Relaxed structures: Fm-3m SrO(100) on Fm-3m MgO(100)

5 cells of SrO(100) on 8 of MgO(100), with [031] along [001]; the film is strained by +2.8% and +2.8% in the plane and −1.2% along its normal. The learned potential PET-MAD placed the film on the substrate, for up to three pairs of terminations. DFT then relaxed up to 6 Å on each side of the interface, with the rest of the substrate held and the rest of the film rigid, and the same atoms of each slab alone.

The interface (72 Mg, 107 O and 35 Sr atoms), relaxed in r2SCAN+rVV10:
214
Lattice="5.9181 5.9181 0 -5.9181 5.9181 0 0 0 48" pbc="T T F"
O 1.477 1.479 6.608
Mg -0.003 2.959 6.624
Mg 2.956 2.959 6.624
O -1.482 4.438 6.608
O 1.477 4.438 6.608
O 4.436 4.438 6.608
Mg -2.962 5.918 6.624
Mg -0.003 5.918 6.624
Mg 2.956 5.918 6.624
Mg 5.915 5.918 6.624
O -1.482 7.397 6.608
O 1.477 7.398 6.608
O 4.436 7.397 6.608
Mg -0.003 8.877 6.624
Mg 2.956 8.877 6.624
O 1.477 10.357 6.608
Mg 1.477 1.479 8.712
O -0.003 2.958 8.731
O 2.956 2.959 8.731
Mg -1.482 4.439 8.712
Mg 1.477 4.439 8.712
Mg 4.436 4.439 8.712
O -2.962 5.918 8.731
O -0.003 5.918 8.731
O 2.956 5.918 8.731
O 5.915 5.918 8.731
Mg -1.482 7.397 8.712
Mg 1.477 7.397 8.712
Mg 4.436 7.397 8.712
O -0.003 8.877 8.731
O 2.956 8.877 8.731
Mg 1.477 10.357 8.712
O 1.478 1.479 10.824
Mg -0.002 2.959 10.807
Mg 2.957 2.959 10.807
O -1.481 4.438 10.824
O 1.478 4.438 10.824
O 4.437 4.438 10.824
Mg -2.961 5.918 10.807
Mg -0.002 5.918 10.807
Mg 2.957 5.918 10.807
Mg 5.916 5.918 10.807
O -1.481 7.397 10.824
O 1.478 7.397 10.824
O 4.437 7.397 10.824
Mg -0.002 8.877 10.807
Mg 2.957 8.877 10.807
O 1.478 10.356 10.824
O 0 0 12.907
Mg -1.48 1.48 12.907
Mg 1.48 1.48 12.907
O -2.959 2.959 12.907
O 0 2.959 12.907
O 2.959 2.959 12.907
Mg -4.439 4.439 12.907
Mg -1.48 4.439 12.907
Mg 1.479 4.439 12.907
Mg 4.439 4.439 12.907
O -2.959 5.918 12.907
O 0 5.918 12.907
O 2.959 5.918 12.907
Mg -1.48 7.398 12.907
Mg 1.479 7.398 12.907
O 0 8.877 12.907
Mg 0 0 14.999
O -1.48 1.48 14.999
O 1.48 1.48 14.999
Mg -2.959 2.959 14.999
Mg 0 2.959 14.999
Mg 2.959 2.959 14.999
O -4.439 4.439 14.999
O -1.48 4.439 14.999
O 1.479 4.439 14.999
O 4.439 4.439 14.999
Mg -2.959 5.918 14.999
Mg 0 5.918 14.999
Mg 2.959 5.918 14.999
O -1.48 7.398 14.999
O 1.479 7.398 14.999
Mg 0 8.877 14.999
O 0 0 17.092
Mg -1.48 1.48 17.092
Mg 1.48 1.48 17.092
O -2.959 2.959 17.092
O 0 2.959 17.092
O 2.959 2.959 17.092
Mg -4.439 4.439 17.092
Mg -1.48 4.439 17.092
Mg 1.479 4.439 17.092
Mg 4.439 4.439 17.092
O -2.959 5.918 17.092
O 0 5.918 17.092
O 2.959 5.918 17.092
Mg -1.48 7.398 17.092
Mg 1.479 7.398 17.092
O 0 8.877 17.092
O -1.476 1.488 19.193
Mg 0.005 2.949 19.192
Mg -2.964 2.97 19.193
O -1.483 4.431 19.193
O 1.485 4.433 19.182
O 4.441 4.441 19.194
Mg -5.907 5.923 19.2
Mg -2.969 5.913 19.2
Mg -0.012 5.913 19.175
Mg 2.971 5.924 19.174
O -4.433 7.397 19.2
O -1.481 7.396 19.194
O 1.474 7.404 19.183
Mg -2.952 8.865 19.193
Mg -0.006 8.889 19.194
O 1.475 10.357 19.201
Mg 1.5 4.42 21.235
O -0.014 5.902 21.235
O 2.973 5.936 21.233
Mg 1.459 7.418 21.238
O 0.009 0.017 21.313
Mg -1.442 1.482 21.302
O 0.019 2.949 21.299
Mg -1.518 4.436 21.302
Mg 4.474 4.476 21.303
O -2.966 5.902 21.314
Mg -1.513 7.361 21.304
O -2.941 8.862 21.304
O -0.017 8.894 21.308
O 2.94 8.887 21.303
Mg -4.453 4.492 21.369
Mg -4.422 7.344 21.365
Mg 0.03 5.873 23.221
Mg 2.931 5.961 23.218
Mg 0.07 3.009 23.34
O 1.529 4.471 23.304
O 1.43 7.363 23.312
Mg -2.909 8.898 23.346
Mg 2.889 8.823 23.352
Mg -0.052 8.862 23.355
O -1.523 1.536 23.453
O -1.433 4.379 23.459
O 4.397 4.496 23.466
O -1.438 7.343 23.468
O 1.525 1.539 23.606
O 1.438 10.302 23.611
Mg -0.076 0.123 23.86
Mg -2.876 5.801 23.862
O -0.232 0.442 26.042
O -2.7 5.504 26.043
Sr -1.468 2.986 26.163
Sr 3.291 5.252 26.213
Sr -0.308 6.622 26.211
Sr -3.901 7.747 26.225
Sr 0.961 10.034 26.23
O 0.822 4.098 26.33
O 2.176 7.779 26.326
O -1.456 8.892 26.334
Sr -0.278 0.592 28.695
O -1.464 2.978 28.683
Sr 0.874 4.169 28.731
O 3.298 5.34 28.697
Sr -2.656 5.364 28.697
O -0.309 6.533 28.697
O -3.864 7.675 28.728
Sr 2.113 7.706 28.73
Sr -1.466 8.895 28.748
O 0.934 10.114 28.731
O -0.281 0.611 31.257
Sr -1.464 2.978 31.257
O 0.903 4.162 31.257
O -2.648 5.345 31.257
Sr 3.27 5.345 31.257
Sr -0.281 6.529 31.257
Sr -3.832 7.712 31.257
O 2.086 7.712 31.257
O -1.464 8.896 31.257
Sr 0.903 10.08 31.257
Sr -0.281 0.611 33.8
O -1.464 2.978 33.8
Sr 0.903 4.162 33.8
Sr -2.648 5.345 33.8
O 3.27 5.345 33.8
O -0.281 6.529 33.8
O -3.832 7.712 33.8
Sr 2.086 7.712 33.8
Sr -1.464 8.896 33.8
O 0.903 10.08 33.8
O -0.281 0.611 36.344
Sr -1.464 2.978 36.344
O 0.903 4.162 36.344
O -2.648 5.345 36.344
Sr 3.27 5.345 36.344
Sr -0.281 6.529 36.344
Sr -3.832 7.712 36.344
O 2.086 7.712 36.344
O -1.464 8.896 36.344
Sr 0.903 10.08 36.344
Sr -0.279 0.615 38.89
O -1.468 2.977 38.895
Sr 0.904 4.165 38.89
Sr -2.647 5.349 38.89
O 3.266 5.344 38.895
O -0.284 6.528 38.895
O -3.835 7.711 38.895
Sr 2.088 7.716 38.89
Sr -1.463 8.9 38.89
O 0.899 10.079 38.895
O -0.28 0.602 41.339
O 0.903 4.153 41.339
O -2.648 5.337 41.339
O 2.087 7.704 41.339
O -1.464 8.888 41.339
Sr -1.467 2.979 41.396
Sr 3.268 5.347 41.396
Sr -0.283 6.53 41.396
Sr -3.834 7.714 41.396
Sr 0.901 10.081 41.396

The strained slab of Fm-3m SrO(100) alone (35 O and 35 Sr atoms), relaxed in r2SCAN+rVV10:
70
Lattice="5.9181 5.9181 0 -5.9181 5.9181 0 0 0 28.8" pbc="T T F"
Sr -1.462 2.982 6.818
Sr 3.272 5.35 6.818
Sr -0.277 6.534 6.818
Sr -3.828 7.718 6.818
Sr 0.906 10.086 6.817
O -0.274 0.608 6.868
O 0.91 4.16 6.868
O -2.642 5.343 6.868
O 2.094 7.71 6.868
O -1.458 8.894 6.868
Sr -0.277 0.615 9.321
O -1.46 2.981 9.296
Sr 0.907 4.165 9.321
Sr -2.644 5.35 9.32
O 3.275 5.348 9.296
O -0.276 6.532 9.296
O -3.827 7.716 9.296
Sr 2.09 7.717 9.321
Sr -1.461 8.901 9.321
O 0.907 10.083 9.296
O -0.276 0.614 11.858
Sr -1.46 2.981 11.858
O 0.908 4.165 11.858
O -2.643 5.349 11.858
Sr 3.275 5.349 11.858
Sr -0.276 6.532 11.858
Sr -3.827 7.716 11.858
O 2.091 7.716 11.858
O -1.46 8.899 11.858
Sr 0.908 10.083 11.858
Sr -0.276 0.614 14.402
O -1.46 2.981 14.402
Sr 0.908 4.165 14.402
Sr -2.643 5.349 14.402
O 3.275 5.349 14.402
O -0.276 6.532 14.402
O -3.827 7.716 14.402
Sr 2.091 7.716 14.402
Sr -1.46 8.899 14.402
O 0.908 10.083 14.402
O -0.276 0.614 16.945
Sr -1.46 2.981 16.945
O 0.908 4.165 16.945
O -2.643 5.349 16.945
Sr 3.275 5.349 16.945
Sr -0.276 6.532 16.945
Sr -3.827 7.716 16.945
O 2.091 7.716 16.945
O -1.46 8.899 16.945
Sr 0.908 10.083 16.945
Sr -0.274 0.618 19.492
O -1.463 2.98 19.496
Sr 0.909 4.169 19.492
O 3.271 5.347 19.496
Sr -2.642 5.353 19.492
O -0.279 6.531 19.496
O -3.83 7.715 19.496
Sr 2.093 7.72 19.492
Sr -1.458 8.903 19.492
O 0.904 10.082 19.496
O -0.275 0.606 21.941
O 0.908 4.157 21.941
O -2.643 5.34 21.941
O 2.092 7.708 21.941
O -1.459 8.891 21.941
Sr -1.462 2.983 21.997
Sr 3.273 5.35 21.997
Sr -0.278 6.534 21.997
Sr -3.829 7.717 21.997
Sr 0.906 10.085 21.997
